Relaxed surfaces of Lu4Al2O9 (P21/c)

Miller indices refer to the conventional cell with roughly a = 7.2 Å, b = 10.3 Å, c = 11.1 Å, beta = 108.1°. A slab's termination, or an adsorbate's site, needn't be the most stable one. Unless it was free, the lattice is the bulk crystal's, which may come from another functional.

A (011) slab (8 Al, 16 Lu and 36 O atoms), relaxed in r2SCAN with the first 28 atoms held:
60
Lattice="7.1852 0 0 3.4069 14.6814 0 0 0 22.8333" pbc="T T F"
Al 6.591 3.716 9.949
Lu 4.612 6.763 9.931
Lu 6.361 10.024 9.931
Lu 8.145 6.534 10.048
Lu 2.7 9.973 10.179
O 1.019 4.27 10.345
O 4.706 0.428 10.569
O 2.717 7.795 10.556
O 1.014 0.555 10.66
O 6.409 7.883 10.685
Lu 4.522 13.001 10.902
Lu 8.055 12.88 11.129
O 4.747 10.82 11.24
O 3.172 3.386 11.409
O 7.791 10.652 11.424
O 6.217 3.217 11.593
Lu 2.908 1.158 11.705
Lu 6.441 1.036 11.931
O 4.554 6.155 12.148
O 9.949 13.482 12.173
O 8.246 6.243 12.277
O 6.257 13.609 12.265
O 2.759 9.768 12.488
Lu 1.078 4.064 12.654
Lu 2.819 7.504 12.786
Lu 4.602 4.014 12.902
Lu 6.352 7.274 12.902
Al 4.372 10.322 12.884
O 4.064 12.389 7.699
O 5.942 14.632 7.789
O 8.781 13.785 7.92
Al 5.605 12.97 8.052
Al 9.543 12.235 8.267
Lu 4.573 0.88 8.521
O 8.584 10.706 8.552
Lu 1.1 1.258 8.665
O 6.387 2.283 8.851
O 2.806 2.398 8.937
O 2.97 5.509 9.195
O 4.554 9.15 9.185
O 6.123 5.323 9.416
O 6.273 12.455 9.571
Al 2.678 3.94 9.816
O 9.883 12.31 10.021
O 1.08 1.727 12.812
Al 8.285 10.097 13.017
O 4.69 1.582 13.262
O 4.841 8.715 13.417
O 6.41 4.888 13.648
O 7.993 8.529 13.638
O 8.157 11.639 13.896
O 4.576 11.754 13.983
Lu 9.864 12.78 14.169
O 2.379 3.331 14.281
Lu 6.391 13.158 14.313
Al 1.42 1.803 14.566
Al 5.359 1.068 14.781
O 2.183 0.252 14.913
O 8.428 14.087 15.045
O 6.9 1.648 15.134

A (011) slab (8 Al, 16 Lu and 36 O atoms), relaxed in r2SCAN with the first 33 atoms held:
60
Lattice="7.1852 0 0 3.4069 14.6814 0 0 0 22.8333" pbc="T T F"
O 4.064 12.389 6.449
O 5.942 14.632 6.539
O 8.781 13.785 6.67
Al 5.605 12.97 6.802
Al 9.543 12.235 7.017
Lu 4.573 0.88 7.271
O 8.584 10.706 7.302
Lu 1.1 1.258 7.415
O 6.387 2.283 7.601
O 2.806 2.398 7.687
O 2.97 5.509 7.945
O 4.554 9.15 7.935
O 6.123 5.323 8.166
O 6.273 12.455 8.321
Al 2.678 3.94 8.566
Al 6.591 3.716 8.699
Lu 4.612 6.763 8.681
Lu 6.361 10.024 8.681
Lu 8.145 6.534 8.798
O 9.883 12.31 8.771
Lu 2.7 9.973 8.929
O 1.019 4.27 9.095
O 4.706 0.428 9.319
O 2.717 7.795 9.306
O 1.014 0.555 9.41
O 6.409 7.883 9.435
Lu 4.522 13.001 9.652
Lu 8.055 12.88 9.879
O 4.747 10.82 9.99
O 3.172 3.386 10.159
O 7.791 10.652 10.174
O 6.217 3.217 10.343
Lu 2.908 1.158 10.455
Lu 6.439 1.111 10.639
O 4.346 6.126 10.866
O 8.382 6.204 10.888
O 6.31 13.659 10.984
O 9.855 13.563 11.118
Lu 2.808 7.617 11.423
Lu 8.087 4.122 11.472
O 1.081 1.773 11.562
Lu 6.368 7.121 11.611
O 2.749 10.227 11.582
Lu 4.566 4.043 11.705
Al 4.501 10.335 11.707
Al 8.193 10.138 11.814
O 4.748 1.614 12.047
O 4.832 8.655 12.039
O 7.996 8.483 12.229
O 6.356 5.049 12.383
O 7.904 11.592 12.752
O 4.708 11.789 12.775
Lu 9.805 12.515 12.908
O 2.324 3.464 13.013
Lu 6.412 13.242 13.076
Al 1.462 1.877 13.316
Al 5.467 0.996 13.52
O 2.363 0.422 13.669
O 8.559 14.01 13.796
O 6.947 1.726 13.903

A (011) slab with F added as an adsorbate (8 Al, 1 F, 16 Lu and 36 O atoms, net moment 1 μB), relaxed in r2SCAN with the first 33 atoms held:
61
Lattice="7.1852 0 0 3.4069 14.6814 0 0 0 22.8333" pbc="T T F"
O 4.064 12.389 6.449
O 5.942 14.632 6.539
O 8.781 13.785 6.67
Al 5.605 12.97 6.802
Al 9.543 12.235 7.017
Lu 4.573 0.88 7.271
O 8.584 10.706 7.302
Lu 1.1 1.258 7.415
O 6.387 2.283 7.601
O 2.806 2.398 7.687
O 2.97 5.509 7.945
O 4.554 9.15 7.935
O 6.123 5.323 8.166
O 6.273 12.455 8.321
Al 2.678 3.94 8.566
Al 6.591 3.716 8.699
Lu 4.612 6.763 8.681
Lu 6.361 10.024 8.681
Lu 8.145 6.534 8.798
O 9.883 12.31 8.771
Lu 2.7 9.973 8.929
O 1.019 4.27 9.095
O 4.706 0.428 9.319
O 2.717 7.795 9.306
O 1.014 0.555 9.41
O 6.409 7.883 9.435
Lu 4.522 13.001 9.652
Lu 8.055 12.88 9.879
O 4.747 10.82 9.99
O 3.172 3.386 10.159
O 7.791 10.652 10.174
O 6.217 3.217 10.343
Lu 2.908 1.158 10.455
O 4.525 6.161 10.701
Lu 6.416 1.16 10.786
O 8.243 6.255 10.793
O 6.271 13.613 11.013
O 9.836 13.613 11.138
O 2.735 9.812 11.24
Lu 1.023 4.242 11.493
Lu 2.798 7.386 11.532
Lu 4.587 4.253 11.638
Al 4.391 10.148 11.644
Lu 6.39 7.154 11.65
O 1.179 1.799 11.849
Al 8.286 10.071 11.791
O 4.492 1.633 11.97
O 4.798 8.529 12.117
O 7.981 8.456 12.324
O 6.444 5.069 12.419
O 2.771 5.114 12.472
O 4.522 11.52 12.728
O 8.102 11.548 12.724
Lu 6.277 12.847 13.004
Lu 9.915 12.849 13.078
Al 4.859 0.992 13.538
Al 1.03 1.099 13.485
O 4.544 14.042 13.601
O 6.509 1.437 13.818
O 8.025 13.997 13.781
F 2.638 1.549 14.16

A (011) slab with F added as an adsorbate (8 Al, 1 F, 16 Lu and 36 O atoms, net moment 1 μB), relaxed in r2SCAN with the first 33 atoms held:
61
Lattice="7.1852 0 0 3.4069 14.6814 0 0 0 22.8333" pbc="T T F"
O 4.064 12.389 6.449
O 5.942 14.632 6.539
O 8.781 13.785 6.67
Al 5.605 12.97 6.802
Al 9.543 12.235 7.017
Lu 4.573 0.88 7.271
O 8.584 10.706 7.302
Lu 1.1 1.258 7.415
O 6.387 2.283 7.601
O 2.806 2.398 7.687
O 2.97 5.509 7.945
O 4.554 9.15 7.935
O 6.123 5.323 8.166
O 6.273 12.455 8.321
Al 2.678 3.94 8.566
Al 6.591 3.716 8.699
Lu 4.612 6.763 8.681
Lu 6.361 10.024 8.681
Lu 8.145 6.534 8.798
O 9.883 12.31 8.771
Lu 2.7 9.973 8.929
O 1.019 4.27 9.095
O 4.706 0.428 9.319
O 2.717 7.795 9.306
O 1.014 0.555 9.41
O 6.409 7.883 9.435
Lu 4.522 13.001 9.652
Lu 8.055 12.88 9.879
O 4.747 10.82 9.99
O 3.172 3.386 10.159
O 7.791 10.652 10.174
O 6.217 3.217 10.343
Lu 2.908 1.158 10.455
O 4.415 6.197 10.766
O 8.357 6.266 10.842
O 6.254 13.621 11.041
Lu 6.554 1.117 11.093
O 9.889 13.581 11.083
O 2.732 9.828 11.211
Lu 8.143 4.215 11.42
Lu 2.799 7.615 11.456
Lu 4.608 4.23 11.582
Lu 6.397 7.189 11.655
Al 4.38 10.228 11.656
Al 8.288 10.144 11.802
O 1.382 1.965 11.944
O 4.17 1.768 12.113
O 4.815 8.597 12.09
O 7.984 8.512 12.3
O 6.434 5.117 12.372
O 4.458 11.604 12.683
O 8.109 11.623 12.684
O 2.724 4.185 12.77
Lu 6.266 12.794 13.045
Al 2.676 2.473 13.125
O 6.331 0.714 13.162
Lu 9.846 13.153 13.171
Al 4.669 0.909 13.706
O 7.842 13.886 13.946
F 4.595 13.724 14.075
O 3.436 1.827 14.524

A (011) slab with F added as an adsorbate (8 Al, 1 F, 16 Lu and 36 O atoms, net moment 1 μB), relaxed in r2SCAN with the first 33 atoms held:
61
Lattice="7.1852 0 0 3.4069 14.6814 0 0 0 22.8333" pbc="T T F"
O 4.064 12.389 6.449
O 5.942 14.632 6.539
O 8.781 13.785 6.67
Al 5.605 12.97 6.802
Al 9.543 12.235 7.017
Lu 4.573 0.88 7.271
O 8.584 10.706 7.302
Lu 1.1 1.258 7.415
O 6.387 2.283 7.601
O 2.806 2.398 7.687
O 2.97 5.509 7.945
O 4.554 9.15 7.935
O 6.123 5.323 8.166
O 6.273 12.455 8.321
Al 2.678 3.94 8.566
Al 6.591 3.716 8.699
Lu 4.612 6.763 8.681
Lu 6.361 10.024 8.681
Lu 8.145 6.534 8.798
O 9.883 12.31 8.771
Lu 2.7 9.973 8.929
O 1.019 4.27 9.095
O 4.706 0.428 9.319
O 2.717 7.795 9.306
O 1.014 0.555 9.41
O 6.409 7.883 9.435
Lu 4.522 13.001 9.652
Lu 8.055 12.88 9.879
O 4.747 10.82 9.99
O 3.172 3.386 10.159
O 7.791 10.652 10.174
O 6.217 3.217 10.343
Lu 2.908 1.158 10.455
Lu 6.352 1.063 10.81
O 4.377 6.128 10.839
O 8.394 6.182 10.912
O 6.288 13.64 11.002
O 9.861 13.599 11.089
O 2.752 9.875 11.266
Lu 2.8 7.651 11.416
Lu 8.02 4.129 11.454
O 1.181 1.815 11.581
Lu 4.678 4.104 11.556
Lu 6.388 7.206 11.617
Al 4.408 10.282 11.671
Al 8.299 10.18 11.806
O 4.373 1.727 11.964
O 4.84 8.634 12.091
O 7.974 8.534 12.275
O 6.386 5.065 12.376
O 4.494 11.69 12.744
O 8.2 11.685 12.702
Lu 6.331 12.939 13.021
O 6.511 0.963 13.141
Lu 9.924 13.152 13.116
Al 1.021 1.319 13.296
O 1.559 3.032 13.377
Al 4.816 1.098 13.566
O 4.909 14.387 13.688
O 7.983 14.08 13.82
F 4.42 2.232 14.718

A (011) slab (8 Al, 16 Lu and 36 O atoms), relaxed in r2SCAN with the first 33 atoms held:
60
Lattice="7.1852 0 0 3.4069 14.6814 0 0 0 22.8333" pbc="T T F"
O 4.064 12.389 6.449
O 5.942 14.632 6.539
O 8.781 13.785 6.67
Al 5.605 12.97 6.802
Al 9.543 12.235 7.017
Lu 4.573 0.88 7.271
O 8.584 10.706 7.302
Lu 1.1 1.258 7.415
O 6.387 2.283 7.601
O 2.806 2.398 7.687
O 2.97 5.509 7.945
O 4.554 9.15 7.935
O 6.123 5.323 8.166
O 6.273 12.455 8.321
Al 2.678 3.94 8.566
Al 6.591 3.716 8.699
Lu 4.612 6.763 8.681
Lu 6.361 10.024 8.681
Lu 8.145 6.534 8.798
O 9.883 12.31 8.771
Lu 2.7 9.973 8.929
O 1.019 4.27 9.095
O 4.706 0.428 9.319
O 2.717 7.795 9.306
O 1.014 0.555 9.41
O 6.409 7.883 9.435
Lu 4.522 13.001 9.652
Lu 8.055 12.88 9.879
O 4.747 10.82 9.99
O 3.172 3.386 10.159
O 7.791 10.652 10.174
O 6.217 3.217 10.343
Lu 2.908 1.158 10.455
Lu 6.371 1.146 10.562
O 4.558 6.141 10.702
O 8.201 6.227 10.794
O 6.277 13.644 11.016
O 9.832 13.665 11.197
Lu 1.002 4.272 11.531
Lu 2.8 7.171 11.574
Lu 6.378 7.192 11.59
O 2.734 10.608 11.594
Lu 4.585 4.28 11.659
Al 4.432 10.225 11.669
Al 8.254 10.139 11.816
O 1.192 1.756 11.906
O 4.512 1.547 11.997
O 4.643 8.544 12.012
O 8.113 8.474 12.204
O 6.431 5.107 12.44
O 2.765 5.098 12.484
O 4.756 11.503 12.842
O 7.904 11.517 12.848
Lu 9.921 12.471 12.946
Lu 6.309 12.921 13.053
Al 0.723 0.974 13.365
Al 5.078 0.859 13.463
O 4.532 14.058 13.718
O 8.122 13.95 13.859
O 6.485 1.616 14.02

A (011) slab (8 Al, 16 Lu and 36 O atoms), relaxed in HSE06+D4 with the first 33 atoms held:
60
Lattice="7.1852 0 0 3.4069 14.6814 0 0 0 22.8333" pbc="T T F"
O 4.064 12.389 6.449
O 5.942 14.632 6.539
O 8.781 13.785 6.67
Al 5.605 12.97 6.802
Al 9.543 12.235 7.017
Lu 4.573 0.88 7.271
O 8.584 10.706 7.302
Lu 1.1 1.258 7.415
O 6.387 2.283 7.601
O 2.806 2.398 7.687
O 2.97 5.509 7.945
O 4.554 9.15 7.935
O 6.123 5.323 8.166
O 6.273 12.455 8.321
Al 2.678 3.94 8.566
Al 6.591 3.716 8.699
Lu 4.612 6.763 8.681
Lu 6.361 10.024 8.681
Lu 8.145 6.534 8.798
O 9.883 12.31 8.771
Lu 2.7 9.973 8.929
O 1.019 4.27 9.095
O 4.706 0.428 9.319
O 2.717 7.795 9.306
O 1.014 0.555 9.41
O 6.409 7.883 9.435
Lu 4.522 13.001 9.652
Lu 8.055 12.88 9.879
O 4.747 10.82 9.99
O 3.172 3.386 10.159
O 7.791 10.652 10.174
O 6.217 3.217 10.343
Lu 2.908 1.158 10.455
Lu 6.441 1.109 10.631
O 4.347 6.129 10.869
O 8.379 6.207 10.889
O 6.309 13.659 10.975
O 9.857 13.566 11.114
Lu 2.806 7.61 11.424
O 1.079 1.778 11.55
Lu 8.089 4.122 11.472
Lu 6.368 7.129 11.611
O 2.747 10.257 11.587
Lu 4.578 4.046 11.691
Al 4.498 10.339 11.7
Al 8.194 10.145 11.809
O 4.744 1.611 12.036
O 4.821 8.663 12.032
O 8.003 8.494 12.221
O 6.355 5.055 12.377
O 7.898 11.595 12.741
O 4.708 11.789 12.765
Lu 9.807 12.507 12.898
O 2.301 3.457 13.024
Lu 6.409 13.239 13.068
Al 1.45 1.87 13.302
Al 5.459 0.987 13.499
O 2.346 0.416 13.651
O 8.553 14.007 13.78
O 6.934 1.714 13.882

A (011) slab with F added as an adsorbate (8 Al, 1 F, 16 Lu and 36 O atoms, net moment 1 μB), relaxed in HSE06+D4 with the first 33 atoms held:
61
Lattice="7.1852 0 0 3.4069 14.6814 0 0 0 22.8333" pbc="T T F"
O 4.064 12.389 6.449
O 5.942 14.632 6.539
O 8.781 13.785 6.67
Al 5.605 12.97 6.802
Al 9.543 12.235 7.017
Lu 4.573 0.88 7.271
O 8.584 10.706 7.302
Lu 1.1 1.258 7.415
O 6.387 2.283 7.601
O 2.806 2.398 7.687
O 2.97 5.509 7.945
O 4.554 9.15 7.935
O 6.123 5.323 8.166
O 6.273 12.455 8.321
Al 2.678 3.94 8.566
Al 6.591 3.716 8.699
Lu 4.612 6.763 8.681
Lu 6.361 10.024 8.681
Lu 8.145 6.534 8.798
O 9.883 12.31 8.771
Lu 2.7 9.973 8.929
O 1.019 4.27 9.095
O 4.706 0.428 9.319
O 2.717 7.795 9.306
O 1.014 0.555 9.41
O 6.409 7.883 9.435
Lu 4.522 13.001 9.652
Lu 8.055 12.88 9.879
O 4.747 10.82 9.99
O 3.172 3.386 10.159
O 7.791 10.652 10.174
O 6.217 3.217 10.343
Lu 2.908 1.158 10.455
O 4.418 6.203 10.753
O 8.348 6.274 10.837
O 6.251 13.611 11.026
Lu 6.549 1.117 11.098
O 9.887 13.578 11.069
O 2.729 9.824 11.189
Lu 8.138 4.213 11.426
Lu 2.795 7.604 11.467
Lu 4.608 4.22 11.583
Lu 6.396 7.172 11.68
Al 4.371 10.222 11.659
Al 8.291 10.142 11.801
O 1.39 1.972 11.931
O 4.179 1.776 12.093
O 4.804 8.596 12.083
O 7.992 8.514 12.297
O 6.427 5.118 12.373
O 4.459 11.603 12.657
O 8.096 11.615 12.669
O 2.721 4.193 12.762
Al 2.682 2.481 13.116
Lu 6.259 12.797 13.052
O 6.327 0.716 13.154
Lu 9.827 13.167 13.171
Al 4.666 0.908 13.692
O 7.841 13.882 13.919
F 4.576 13.682 14.105
O 3.434 1.822 14.497
